Relaxed crystal structures

PaRe (Cmcm), relaxed in r2SCAN:
{"group": "Cmcm", "cell": {"a": 3.809, "b": 11.523, "c": 3.844}, "sites": [["Pa", "4c", 0, 0.1391, 0.25], ["Re", "4c", 0, 0.4085, 0.25]]}

PaB (Cmcm), relaxed in r2SCAN:
{"group": "Cmcm", "cell": {"a": 4.096, "b": 9.543, "c": 3.157}, "sites": [["Pa", "4c", 0, 0.1377, 0.25], ["B", "4c", 0, 0.4563, 0.25]]}

Pa2OsIr (Amm2), relaxed in r2SCAN:
{"group": "Amm2", "cell": {"a": 3.979, "b": 3.814, "c": 11.244}, "sites": [["Pa", "2a", 0, 0, 0.137], ["Os", "2a", 0, 0, 0.3972], ["Pa", "2b", 0.5, 0, 0.8631], ["Ir", "2b", 0.5, 0, 0.5986]]}

PaFe (Cmcm), relaxed in r2SCAN:
{"group": "Cmcm", "cell": {"a": 3.561, "b": 11.157, "c": 3.595}, "sites": [["Pa", "4c", 0, 0.1326, 0.25], ["Fe", "4c", 0, 0.4031, 0.25]]}
